Relaxed structures from a DFT study of interstitial Si at the C core of the basal 90° Shockley partial in SiC (P63mc)

They can include metastable forms and reference structures, such as a clean host or a free molecule. Learned potentials proposed many of the starting structures, and made any amorphous part.

The defect in the dipole's cell (C448Si449, charge +2), relaxed in r2SCAN:
897
Lattice="19.5527 -20.1928 -1.5565 17.7566 20.1928 1.5522 0 0 12.3107" pbc="T T T"
Si 8.985 -2.376 -0.171
C 17.578 -17.962 -0.009
Si 19.364 -17.336 -0.002
C 19.456 -15.446 -0.006
Si 15.939 -14.79 -0.009
Si 21.24 -14.816 -0.006
C 15.972 -12.9 -0.01
C 21.285 -12.917 -0.01
Si 14.208 -12.271 -0.01
Si 19.511 -12.282 -0.01
Si 24.857 -12.306 -0.016
C 14.206 -10.396 -0.012
C 19.521 -10.392 -0.012
C 24.868 -10.399 -0.013
Si 12.432 -9.789 -0.012
Si 17.742 -9.76 -0.012
Si 23.084 -9.752 -0.012
Si 28.434 -9.756 -0.016
C 12.413 -7.912 -0.018
C 17.719 -7.868 -0.014
C 23.076 -7.844 -0.012
C 28.441 -7.83 -0.01
Si 8.882 -7.357 -0.02
Si 14.173 -7.279 -0.014
Si 19.49 -7.237 -0.014
Si 24.858 -7.196 -0.01
Si 30.232 -7.202 -0.018
C 8.885 -5.492 -0.038
C 14.128 -5.399 -0.016
C 19.435 -5.348 -0.016
C 24.829 -5.286 -0.006
C 30.258 -5.287 -0.021
Si 10.646 -4.887 -0.019
Si 5.393 -4.829 -0.008
Si 15.877 -4.745 -0.016
Si 21.202 -4.705 -0.015
Si 32.076 -4.687 -0.01
Si 26.618 -4.617 0.029
C 10.653 -3.049 -0.021
C 5.468 -2.928 0.004
C 15.775 -2.853 -0.016
C 21.088 -2.81 -0.02
C 32.16 -2.781 -0.014
Si 13.996 -2.253 -0.019
Si 3.753 -2.245 0.019
Si 19.272 -2.197 -0.02
Si 24.643 -2.116 0.008
Si 30.371 -2.105 -0.028
C 13.802 -0.362 -0.01
C 19.07 -0.311 -0.024
C 36 -0.302 0.002
C 26.564 -2.683 0.089
C 3.967 -0.342 0.056
Si 5.766 0.277 0.051
Si 27.172 0.537 0.368
Si 9.475 0.248 0.972
C 8.082 -2.962 1.436
Si 25.082 0.533 1.4
C 8.981 2.082 1.411
C 20.231 -17.978 1.542
Si 22.032 -17.352 1.548
C 22.122 -15.462 1.536
C 16.807 -15.428 1.53
Si 18.582 -14.802 1.53
Si 23.919 -14.839 1.531
C 13.329 -12.879 1.529
C 18.624 -12.908 1.528
C 23.955 -12.936 1.526
Si 16.856 -12.275 1.528
Si 22.178 -12.288 1.528
C 11.553 -10.408 1.529
C 16.86 -10.392 1.526
C 22.192 -10.392 1.527
C 27.542 -10.407 1.523
Si 9.776 -9.817 1.526
Si 15.085 -9.77 1.528
Si 20.408 -9.757 1.527
Si 25.762 -9.75 1.525
C 9.769 -7.951 1.515
C 15.061 -7.885 1.526
C 20.391 -7.859 1.526
C 25.762 -7.831 1.528
Si 11.533 -7.329 1.527
Si 16.825 -7.252 1.525
Si 22.167 -7.223 1.526
Si 27.548 -7.185 1.533
C 6.262 -5.465 1.521
C 11.51 -5.463 1.527
C 16.771 -5.366 1.524
C 22.118 -5.33 1.526
C 27.556 -5.267 1.545
Si 8.031 -4.875 1.485
Si 13.245 -4.783 1.522
Si 18.529 -4.724 1.524
Si 23.892 -4.675 1.53
Si 29.382 -4.654 1.532
C 13.166 -2.887 1.524
C 18.418 -2.831 1.521
C 23.776 -2.781 1.531
C 29.453 -2.757 1.533
Si 6.343 -2.386 1.535
Si 11.398 -2.313 1.509
Si 16.624 -2.214 1.521
Si 21.941 -2.175 1.525
Si 33.109 -2.171 1.531
C 11.152 -0.417 1.533
C 16.433 -0.327 1.52
C 21.698 -0.293 1.522
C 33.356 -0.278 1.504
Si 14.644 0.298 1.52
Si 19.903 0.329 1.526
Si 35.151 0.34 1.531
Si 29.925 0.396 1.525
C 14.414 2.19 1.513
C 19.732 2.221 1.53
C 24.916 2.385 1.549
Si 5.172 2.832 1.545
Si 10.797 2.776 1.5
Si 16.182 2.833 1.522
Si 21.477 2.863 1.533
Si 31.857 2.897 1.545
C 5.252 4.712 1.543
C 10.697 4.667 1.518
C 16.083 4.721 1.53
C 21.402 4.747 1.541
C 31.923 4.783 1.545
Si 7.069 5.301 1.524
Si 12.488 5.33 1.527
Si 17.853 5.36 1.534
Si 28.43 5.458 1.549
C 7.085 7.221 1.534
C 12.449 7.234 1.535
C 17.804 7.253 1.54
C 23.121 7.278 1.549
C 28.43 7.324 1.544
Si 10.661 7.863 1.532
Si 16.021 7.876 1.537
Si 21.345 7.882 1.545
C 10.66 9.776 1.539
C 16.008 9.769 1.541
C 21.328 9.761 1.546
C 26.645 9.771 1.544
Si 14.231 10.408 1.54
Si 19.557 10.391 1.545
Si 24.87 10.372 1.545
C 24.868 12.243 1.543
C 14.249 12.313 1.546
C 19.567 12.284 1.549
Si 16.035 12.93 1.548
Si 21.341 12.888 1.549
C 2.873 -2.872 1.557
Si 27.659 -2.092 1.606
C 6.578 -0.439 1.618
C 1.329 -0.317 1.567
Si 3.114 0.313 1.571
C 3.354 2.197 1.566
C 30.085 2.29 1.559
Si 26.666 2.99 1.601
C 26.669 4.846 1.574
Si 23.153 5.399 1.55
Si 26.654 7.909 1.551
C 16.088 14.825 1.553
C 21.379 14.776 1.555
Si 17.878 15.446 1.557
C 17.992 17.346 1.566
Si 16.242 17.995 1.559
C 28.156 -0.238 1.737
C 7.983 -0.316 1.935
Si 8.887 -7.369 3.047
C 8.887 -5.506 3.027
Si 24.684 -2.12 3.04
C 13.802 -0.346 3.049
C 24.413 -0.238 2.996
C 30.817 -0.248 3.016
Si 12.013 0.272 3.036
Si 22.559 0.359 3.042
C 11.73 2.163 3.039
Si 8.022 2.678 3.017
C 7.986 4.609 3.045
C 17.573 -17.961 3.069
Si 19.36 -17.334 3.075
C 19.453 -15.444 3.071
Si 15.949 -14.776 3.069
Si 21.237 -14.814 3.071
C 15.978 -12.892 3.068
C 21.283 -12.916 3.067
Si 14.21 -12.272 3.069
Si 19.509 -12.281 3.067
Si 24.859 -12.307 3.06
C 14.207 -10.397 3.068
C 19.52 -10.391 3.066
C 24.87 -10.399 3.064
Si 12.433 -9.791 3.068
Si 17.741 -9.761 3.066
Si 23.085 -9.752 3.065
Si 28.435 -9.754 3.063
C 12.415 -7.917 3.066
C 17.718 -7.869 3.065
C 23.077 -7.844 3.065
C 28.441 -7.829 3.073
Si 14.173 -7.275 3.064
Si 19.489 -7.238 3.065
Si 24.858 -7.197 3.066
Si 30.233 -7.202 3.075
C 14.129 -5.392 3.062
C 19.434 -5.349 3.064
C 24.831 -5.289 3.066
C 30.26 -5.287 3.084
Si 5.387 -4.881 3.059
Si 10.634 -4.856 3.056
Si 15.877 -4.741 3.062
Si 21.2 -4.706 3.065
Si 32.082 -4.694 3.076
Si 26.621 -4.619 3.073
C 5.464 -2.998 3.056
C 10.6 -2.958 3.054
C 15.777 -2.848 3.061
C 21.082 -2.815 3.063
C 32.179 -2.8 3.081
C 26.572 -2.688 3.076
Si 8.844 -2.498 3.057
Si 3.768 -2.266 3.095
Si 13.999 -2.236 3.057
Si 19.269 -2.198 3.063
Si 30.408 -2.109 3.071
C 3.976 -0.353 3.133
C 19.055 -0.314 3.06
C 35.995 -0.3 3.083
Si 0.488 0.325 3.106
Si 17.264 0.316 3.064
Si 5.694 0.354 3.075
Si 32.558 0.364 3.055
C 6.093 2.171 3.08
C 17.082 2.209 3.064
C 22.36 2.245 3.075
C 32.71 2.258 3.079
C 27.53 2.378 3.147
Si 13.511 2.819 3.056
Si 18.838 2.845 3.068
Si 24.076 2.927 3.098
Si 34.481 2.876 3.08
Si 29.278 3.001 3.093
C 13.406 4.707 3.065
C 18.75 4.732 3.074
C 24.036 4.799 3.1
C 29.303 4.853 3.084
Si 9.782 5.298 3.059
Si 15.183 5.353 3.07
Si 20.509 5.371 3.079
Si 25.787 5.441 3.108
Si 31.072 5.439 3.083
C 9.765 7.216 3.07
C 15.133 7.251 3.076
C 20.467 7.26 3.082
C 25.773 7.309 3.094
Si 7.984 7.87 3.071
Si 13.346 7.876 3.074
Si 18.688 7.877 3.079
Si 23.997 7.896 3.088
Si 29.314 7.919 3.084
C 13.335 9.776 3.078
C 18.671 9.764 3.082
C 23.984 9.764 3.084
Si 11.555 10.426 3.078
Si 16.898 10.4 3.082
Si 22.211 10.381 3.084
C 11.567 12.347 3.084
C 16.914 12.299 3.086
C 22.216 12.266 3.087
Si 23.993 12.849 3.079
Si 18.692 12.912 3.088
Si 13.363 12.955 3.084
C 18.743 14.806 3.094
C 13.407 14.854 3.087
Si 20.522 15.416 3.095
Si 15.213 15.468 3.091
C 15.322 17.367 3.095
Si 18.891 17.976 3.106
C 8.393 -0.587 3.249
Si 27.876 0.565 3.441
Si 9.507 0.221 4.507
Si 29.968 0.543 4.473
C 9.012 2.083 4.543
C 20.23 -17.976 4.611
Si 22.029 -17.349 4.617
C 22.121 -15.46 4.608
C 16.805 -15.43 4.608
Si 18.58 -14.803 4.61
Si 23.918 -14.836 4.602
C 13.326 -12.886 4.608
C 18.623 -12.908 4.607
C 23.955 -12.933 4.598
Si 16.856 -12.275 4.608
Si 22.177 -12.287 4.604
C 11.552 -10.408 4.607
C 16.859 -10.391 4.606
C 22.192 -10.391 4.604
C 27.541 -10.408 4.598
Si 9.776 -9.816 4.605
Si 15.084 -9.768 4.606
Si 20.409 -9.756 4.604
Si 25.762 -9.749 4.602
C 9.766 -7.948 4.595
C 15.06 -7.882 4.604
C 20.393 -7.857 4.604
C 25.761 -7.829 4.606
Si 11.528 -7.32 4.6
Si 16.824 -7.25 4.604
Si 22.17 -7.22 4.604
Si 27.543 -7.175 4.612
C 6.238 -5.5 4.612
C 11.503 -5.445 4.595
C 16.769 -5.364 4.603
C 22.125 -5.324 4.604
C 27.533 -5.243 4.624
Si 8.029 -4.987 4.591
Si 13.244 -4.775 4.598
Si 18.527 -4.723 4.603
Si 23.904 -4.667 4.603
Si 29.336 -4.602 4.609
C 8.059 -3.17 4.572
C 2.884 -2.874 4.635
C 13.167 -2.882 4.594
C 18.412 -2.83 4.603
C 23.81 -2.766 4.594
Si 6.32 -2.6 4.643
C 29.335 -2.629 4.605
Si 11.407 -2.292 4.592
Si 16.616 -2.212 4.603
Si 21.953 -2.172 4.596
Si 33.12 -2.172 4.612
C 11.242 -0.392 4.571
C 16.417 -0.325 4.605
C 21.698 -0.293 4.572
C 33.357 -0.28 4.609
Si 14.619 0.301 4.605
Si 19.901 0.329 4.59
Si 35.149 0.341 4.622
Si 25.122 0.386 4.596
C 3.375 2.191 4.645
C 14.415 2.194 4.601
C 19.727 2.221 4.606
C 24.962 2.284 4.629
C 30.142 2.393 4.622
Si 5.2 2.805 4.647
Si 10.808 2.795 4.582
Si 16.182 2.834 4.606
Si 21.471 2.864 4.611
Si 31.891 2.94 4.619
C 5.265 4.694 4.624
C 10.708 4.68 4.597
C 16.085 4.722 4.61
C 21.399 4.749 4.618
C 26.667 4.833 4.65
C 31.942 4.812 4.62
Si 7.08 5.291 4.593
Si 12.496 5.338 4.605
Si 17.854 5.36 4.614
Si 23.146 5.412 4.626
Si 28.43 5.447 4.632
C 7.088 7.216 4.604
C 12.453 7.241 4.612
C 17.806 7.253 4.618
C 23.118 7.287 4.626
C 28.43 7.317 4.625
Si 10.664 7.867 4.61
Si 16.023 7.878 4.617
Si 21.342 7.883 4.622
Si 26.655 7.909 4.629
C 10.661 9.779 4.616
C 16.009 9.77 4.62
C 21.326 9.761 4.621
C 26.646 9.771 4.621
Si 14.232 10.411 4.619
Si 19.554 10.388 4.623
Si 24.869 10.369 4.622
C 24.866 12.242 4.619
C 14.248 12.316 4.623
C 19.562 12.278 4.626
Si 16.035 12.931 4.625
Si 21.334 12.874 4.627
C 16.089 14.826 4.629
C 21.37 14.758 4.63
Si 17.88 15.447 4.634
C 17.995 17.348 4.643
Si 16.241 17.995 4.637
Si 27.379 -2.063 4.672
Si 7.13 -0.548 4.719
C 1.36 -0.319 4.651
Si 3.166 0.306 4.684
Si 26.672 2.972 4.675
C 26.896 -0.233 4.796
C 8.647 -0.576 5.896
C 17.577 -17.962 6.143
Si 19.362 -17.335 6.148
C 19.455 -15.445 6.147
Si 15.939 -14.79 6.146
Si 21.239 -14.814 6.147
C 15.972 -12.9 6.145
C 21.284 -12.916 6.144
Si 14.207 -12.271 6.145
Si 19.51 -12.281 6.145
Si 24.855 -12.302 6.136
C 14.205 -10.395 6.144
C 19.521 -10.391 6.143
C 24.867 -10.396 6.141
Si 12.43 -9.787 6.146
Si 17.742 -9.76 6.143
Si 23.084 -9.751 6.142
Si 28.434 -9.756 6.139
C 12.409 -7.909 6.142
C 17.719 -7.867 6.142
C 23.076 -7.843 6.143
C 28.441 -7.83 6.145
Si 8.888 -7.383 6.145
Si 14.169 -7.272 6.142
Si 19.49 -7.237 6.142
Si 24.858 -7.195 6.145
Si 30.232 -7.202 6.138
C 8.89 -5.535 6.137
C 14.122 -5.388 6.14
C 19.435 -5.347 6.141
C 24.829 -5.285 6.149
C 30.258 -5.287 6.134
Si 10.626 -4.851 6.132
Si 15.872 -4.739 6.141
Si 21.202 -4.704 6.141
Si 32.076 -4.687 6.145
C 10.593 -2.968 6.118
C 15.765 -2.846 6.141
C 21.087 -2.809 6.137
C 32.159 -2.782 6.141
Si 8.843 -2.445 6.08
Si 13.982 -2.236 6.141
Si 19.27 -2.195 6.139
Si 30.37 -2.105 6.127
C 13.771 -0.347 6.149
C 19.062 -0.31 6.14
C 24.237 -0.262 6.099
C 30.64 -0.214 6.079
Si 11.981 0.275 6.149
Si 17.253 0.316 6.148
Si 22.495 0.35 6.122
Si 32.49 0.374 6.126
C 11.72 2.165 6.131
C 17.078 2.208 6.148
C 22.351 2.245 6.146
Si 8.019 2.715 6.109
Si 13.5 2.817 6.142
Si 18.837 2.843 6.149
C 7.984 4.634 6.122
C 13.402 4.706 6.146
Si 9.784 5.304 6.138
C 9.767 7.22 6.148
Si 7.984 7.87 6.145
Si 5.377 -4.895 6.177
Si 26.618 -4.616 6.184
C 5.443 -3.024 6.202
C 26.564 -2.683 6.245
Si 3.774 -2.269 6.186
Si 24.643 -2.116 6.163
C 4.069 -0.357 6.232
C 36.007 -0.302 6.152
Si 0.487 0.326 6.172
C 6.121 2.167 6.204
C 32.698 2.259 6.157
C 27.518 2.354 6.226
Si 24.071 2.932 6.151
Si 29.27 2.948 6.176
Si 34.477 2.873 6.16
C 18.749 4.73 6.154
C 24.033 4.801 6.158
C 29.297 4.822 6.17
Si 15.18 5.351 6.15
Si 20.509 5.37 6.158
Si 25.787 5.439 6.182
Si 31.065 5.428 6.161
C 15.133 7.249 6.154
C 20.467 7.258 6.16
C 25.773 7.307 6.17
Si 13.346 7.874 6.154
Si 18.688 7.875 6.159
Si 23.997 7.894 6.165
Si 29.314 7.92 6.162
C 13.337 9.774 6.158
C 18.67 9.761 6.161
C 23.983 9.762 6.162
Si 11.558 10.421 6.157
Si 16.898 10.399 6.161
Si 22.207 10.371 6.163
C 22.206 12.25 6.165
C 11.573 12.335 6.162
C 16.913 12.298 6.164
Si 23.979 12.825 6.163
Si 18.691 12.91 6.166
Si 13.366 12.952 6.164
C 18.744 14.804 6.171
C 13.413 14.85 6.169
Si 20.526 15.409 6.175
Si 15.217 15.467 6.17
C 15.328 17.365 6.174
Si 18.9 17.975 6.185
Si 5.864 0.329 6.47
Si 27.172 0.537 6.523
Si 9.232 0.21 7.478
C 8.015 -3.087 7.606
Si 25.083 0.534 7.555
C 8.961 2.103 7.619
C 20.226 -17.978 7.69
Si 22.026 -17.351 7.695
C 22.12 -15.46 7.686
C 16.808 -15.429 7.685
Si 18.582 -14.802 7.685
Si 23.915 -14.832 7.682
C 13.329 -12.879 7.685
C 18.624 -12.908 7.684
C 23.955 -12.93 7.678
Si 16.856 -12.276 7.683
Si 22.177 -12.286 7.682
C 11.552 -10.41 7.685
C 16.86 -10.392 7.681
C 22.191 -10.39 7.682
C 27.54 -10.408 7.677
Si 9.777 -9.818 7.689
Si 15.084 -9.77 7.682
Si 20.407 -9.756 7.682
Si 25.761 -9.749 7.68
C 9.767 -7.953 7.687
C 15.061 -7.884 7.678
C 20.391 -7.858 7.681
C 25.762 -7.831 7.683
Si 11.524 -7.314 7.682
Si 16.824 -7.25 7.68
Si 22.167 -7.222 7.682
Si 27.548 -7.185 7.689
C 6.24 -5.503 7.704
C 11.493 -5.438 7.677
C 16.769 -5.364 7.678
C 22.118 -5.329 7.682
C 27.556 -5.267 7.7
Si 8.005 -4.928 7.658
Si 13.232 -4.771 7.676
Si 18.526 -4.722 7.679
Si 23.892 -4.674 7.685
Si 29.382 -4.654 7.687
C 2.87 -2.88 7.712
C 13.137 -2.875 7.674
C 18.41 -2.829 7.678
C 23.776 -2.781 7.687
C 29.453 -2.758 7.688
Si 6.325 -2.406 7.727
Si 11.36 -2.283 7.661
Si 16.611 -2.211 7.68
Si 21.941 -2.174 7.681
Si 33.109 -2.171 7.684
C 11.06 -0.394 7.651
C 1.337 -0.319 7.707
C 16.392 -0.325 7.69
C 21.697 -0.292 7.678
C 33.355 -0.278 7.656
Si 3.13 0.306 7.741
Si 14.576 0.295 7.702
Si 19.902 0.329 7.683
Si 35.15 0.34 7.68
Si 29.924 0.396 7.68
C 3.354 2.196 7.71
C 14.397 2.188 7.689
C 19.732 2.221 7.687
C 30.085 2.29 7.714
C 24.916 2.386 7.704
Si 5.172 2.829 7.724
Si 10.764 2.77 7.666
Si 16.171 2.829 7.688
Si 21.477 2.864 7.689
Si 31.857 2.897 7.701
C 5.252 4.712 7.697
C 10.695 4.667 7.678
C 16.078 4.717 7.69
C 21.402 4.748 7.698
C 26.67 4.846 7.729
C 31.923 4.783 7.7
Si 7.066 5.314 7.663
Si 12.483 5.327 7.685
Si 17.849 5.357 7.693
Si 23.153 5.399 7.706
Si 28.43 5.458 7.705
C 7.083 7.23 7.679
C 12.449 7.234 7.69
C 17.803 7.251 7.697
C 23.122 7.278 7.705
C 28.43 7.323 7.7
Si 10.662 7.864 7.69
Si 16.02 7.874 7.696
Si 21.344 7.878 7.701
Si 26.655 7.91 7.707
C 10.66 9.777 7.695
C 16.008 9.767 7.699
C 21.326 9.755 7.702
C 26.647 9.773 7.701
Si 14.231 10.408 7.699
Si 19.553 10.384 7.701
Si 24.868 10.366 7.702
C 24.864 12.235 7.702
C 14.249 12.312 7.703
C 19.559 12.274 7.705
Si 16.035 12.929 7.704
Si 21.33 12.867 7.706
C 21.362 14.747 7.712
C 16.089 14.824 7.708
Si 17.88 15.444 7.711
C 17.997 17.344 7.717
Si 16.245 17.995 7.712
Si 27.66 -2.091 7.761
Si 26.667 2.99 7.756
C 28.156 -0.238 7.892
C 6.679 -0.558 8.002
C 8.174 -0.548 8.738
Si 8.771 -2.374 9.113
Si 7.928 2.744 9.149
C 17.574 -17.962 9.224
Si 19.36 -17.336 9.229
C 19.454 -15.445 9.226
Si 15.95 -14.777 9.224
Si 21.238 -14.815 9.225
C 15.978 -12.892 9.223
C 21.284 -12.916 9.222
Si 14.21 -12.272 9.224
Si 19.51 -12.282 9.223
Si 24.855 -12.302 9.215
C 14.207 -10.397 9.222
C 19.52 -10.392 9.222
C 24.868 -10.396 9.219
Si 12.432 -9.79 9.22
Si 17.741 -9.761 9.221
Si 23.084 -9.751 9.22
Si 28.433 -9.757 9.219
C 12.414 -7.915 9.214
C 17.718 -7.869 9.219
C 23.076 -7.843 9.221
C 28.441 -7.83 9.228
Si 8.882 -7.357 9.221
Si 14.172 -7.277 9.214
Si 19.489 -7.238 9.22
Si 24.858 -7.197 9.222
Si 30.232 -7.203 9.23
C 8.872 -5.495 9.208
C 14.126 -5.396 9.209
C 19.433 -5.349 9.219
C 24.832 -5.289 9.221
C 30.26 -5.287 9.239
Si 5.388 -4.845 9.244
Si 10.607 -4.829 9.206
Si 15.872 -4.741 9.215
Si 21.2 -4.706 9.219
Si 32.082 -4.695 9.231
Si 26.621 -4.619 9.229
C 10.548 -2.925 9.201
C 15.762 -2.846 9.213
C 21.08 -2.814 9.218
C 32.179 -2.8 9.236
C 26.572 -2.688 9.232
Si 13.972 -2.242 9.213
Si 19.266 -2.197 9.217
Si 24.685 -2.12 9.195
Si 30.408 -2.109 9.226
C 13.682 -0.358 9.245
C 19.05 -0.313 9.213
C 35.989 -0.301 9.229
C 24.415 -0.238 9.151
C 30.818 -0.248 9.171
Si 0.479 0.325 9.248
Si 17.255 0.315 9.218
Si 22.562 0.359 9.196
Si 32.559 0.364 9.209
C 6.051 2.135 9.24
C 11.665 2.126 9.221
C 17.08 2.207 9.222
C 22.361 2.246 9.23
C 32.711 2.258 9.233
Si 13.465 2.791 9.225
Si 18.837 2.844 9.224
Si 34.482 2.875 9.234
Si 29.279 3 9.249
C 7.953 4.652 9.188
C 13.383 4.686 9.225
C 18.748 4.73 9.231
C 29.304 4.853 9.239
Si 9.764 5.29 9.214
Si 15.168 5.341 9.229
Si 20.508 5.371 9.235
Si 31.072 5.439 9.239
C 9.761 7.212 9.226
C 15.126 7.242 9.233
C 20.466 7.259 9.239
C 25.773 7.309 9.249
Si 7.981 7.869 9.224
Si 13.339 7.867 9.232
Si 18.687 7.875 9.237
Si 23.997 7.894 9.244
Si 29.314 7.918 9.24
C 13.333 9.771 9.237
C 18.671 9.761 9.24
C 23.983 9.762 9.242
Si 11.554 10.424 9.235
Si 16.898 10.398 9.239
Si 22.207 10.373 9.242
C 11.567 12.346 9.24
C 16.913 12.296 9.243
C 22.207 12.252 9.245
Si 23.982 12.829 9.247
Si 18.69 12.909 9.245
Si 13.363 12.954 9.24
C 18.74 14.802 9.25
C 13.407 14.853 9.242
Si 15.213 15.467 9.246
C 15.321 17.367 9.247
C 5.461 -2.961 9.268
Si 3.753 -2.261 9.257
C 3.933 -0.355 9.285
Si 11.807 0.228 9.265
C 27.53 2.378 9.303
Si 24.077 2.927 9.253
C 24.036 4.799 9.255
Si 25.788 5.441 9.263
Si 20.52 15.41 9.253
Si 18.893 17.973 9.258
Si 5.706 0.248 9.359
Si 27.876 0.565 9.597
Si 8.281 0.227 10.47
Si 29.969 0.543 10.629
Si 11.528 -7.321 10.748
C 11.502 -5.451 10.736
Si 8.009 -4.88 10.738
Si 13.248 -4.795 10.75
C 8.033 -3.012 10.703
C 13.18 -2.913 10.748
C 23.811 -2.766 10.749
Si 21.954 -2.172 10.75
C 21.701 -0.293 10.725
Si 19.905 0.329 10.74
C 8.774 2.086 10.671
Si 10.689 2.693 10.736
Si 7.061 5.308 10.748
C 20.227 -17.977 10.771
Si 22.025 -17.349 10.773
C 22.12 -15.459 10.766
C 16.806 -15.431 10.764
Si 18.582 -14.804 10.765
Si 23.915 -14.833 10.757
C 13.326 -12.885 10.763
C 18.624 -12.909 10.763
C 23.955 -12.931 10.756
Si 16.857 -12.276 10.763
Si 22.177 -12.287 10.76
C 11.552 -10.406 10.761
C 16.86 -10.392 10.761
C 22.191 -10.391 10.76
C 27.539 -10.41 10.756
Si 9.775 -9.813 10.763
Si 15.085 -9.769 10.76
Si 20.408 -9.756 10.76
Si 25.761 -9.75 10.758
C 9.766 -7.945 10.756
C 15.06 -7.883 10.756
C 20.392 -7.857 10.759
C 25.761 -7.829 10.762
Si 16.824 -7.251 10.757
Si 22.17 -7.22 10.759
Si 27.543 -7.176 10.767
C 6.248 -5.472 10.772
C 16.769 -5.365 10.754
C 22.125 -5.324 10.758
C 27.533 -5.243 10.779
Si 18.526 -4.723 10.756
Si 23.904 -4.668 10.758
Si 29.336 -4.602 10.764
C 2.866 -2.873 10.792
C 18.409 -2.83 10.755
C 29.335 -2.629 10.76
Si 11.42 -2.367 10.755
Si 6.348 -2.31 10.79
Si 16.612 -2.214 10.753
Si 33.12 -2.172 10.767
Si 27.379 -2.064 10.827
C 1.32 -0.318 10.797
C 16.406 -0.327 10.751
C 33.357 -0.28 10.764
Si 3.108 0.306 10.819
Si 14.598 0.292 10.751
Si 35.15 0.34 10.776
Si 25.123 0.386 10.751
C 3.349 2.193 10.794
C 14.405 2.183 10.753
C 19.731 2.22 10.759
C 24.963 2.284 10.785
C 30.143 2.392 10.777
Si 5.174 2.81 10.786
Si 16.176 2.829 10.758
Si 21.472 2.864 10.765
Si 31.892 2.94 10.775
Si 26.673 2.972 10.83
C 10.657 4.621 10.756
C 5.251 4.701 10.774
C 16.079 4.716 10.765
C 21.4 4.749 10.773
C 26.667 4.833 10.805
C 31.943 4.812 10.776
Si 12.461 5.303 10.76
Si 17.85 5.357 10.769
Si 23.147 5.412 10.782
Si 28.43 5.447 10.788
C 7.081 7.226 10.762
C 12.439 7.219 10.767
C 17.803 7.251 10.774
C 23.118 7.286 10.782
C 28.43 7.316 10.781
Si 10.657 7.861 10.766
Si 16.019 7.873 10.772
Si 21.342 7.883 10.779
Si 26.655 7.908 10.786
C 10.659 9.775 10.772
C 16.007 9.767 10.776
C 21.325 9.76 10.781
C 26.646 9.769 10.78
Si 14.23 10.408 10.774
Si 19.555 10.389 10.779
Si 24.87 10.369 10.782
C 24.866 12.239 10.783
C 14.248 12.314 10.779
C 19.564 12.281 10.783
Si 16.034 12.93 10.781
Si 21.336 12.881 10.784
C 16.087 14.825 10.785
C 21.372 14.766 10.79
Si 17.877 15.446 10.788
C 17.99 17.347 10.794
Si 16.238 17.995 10.788
C 11.042 -0.532 10.911
C 6.545 -0.407 10.882
C 26.897 -0.233 10.952
C 9.53 -0.547 11.562
C 30.641 -0.214 12.235
Si 7.931 2.735 12.247
C 24.237 -0.262 12.254
Si 12.019 0.222 12.309
Si 0.477 0.326 12.331
Si 17.267 0.315 12.288
Si 22.495 0.35 12.277
Si 32.492 0.374 12.282
C 11.694 2.118 12.271
C 6.065 2.153 12.34
C 17.084 2.207 12.295
C 22.352 2.245 12.301
C 32.699 2.259 12.313
Si 13.486 2.802 12.283
Si 18.841 2.843 12.3
Si 24.071 2.931 12.307
Si 29.27 2.948 12.332
Si 34.478 2.872 12.317
C 7.958 4.643 12.288
C 13.39 4.692 12.298
C 18.75 4.73 12.307
C 24.033 4.8 12.314
C 29.297 4.822 12.325
Si 9.765 5.29 12.291
Si 15.173 5.344 12.302
Si 20.51 5.37 12.312
Si 25.787 5.439 12.337
Si 31.065 5.428 12.317
C 9.762 7.212 12.303
C 15.128 7.243 12.309
C 20.467 7.259 12.317
C 25.772 7.306 12.326
Si 7.981 7.867 12.304
Si 13.34 7.866 12.305
Si 18.688 7.877 12.313
Si 23.996 7.895 12.322
Si 29.313 7.921 12.317
C 13.335 9.769 12.311
C 18.672 9.764 12.317
C 23.983 9.763 12.319
Si 11.557 10.419 12.311
Si 16.898 10.4 12.315
Si 22.21 10.38 12.319
C 11.573 12.334 12.317
C 16.914 12.298 12.319
C 22.213 12.263 12.321
Si 23.986 12.849 12.32
Si 18.692 12.913 12.321
Si 13.365 12.952 12.319
C 18.741 14.806 12.327
C 13.412 14.85 12.324
Si 20.52 15.418 12.33
Si 15.216 15.467 12.325
C 15.328 17.366 12.329
Si 18.886 17.976 12.338
C 27.518 2.354 12.381
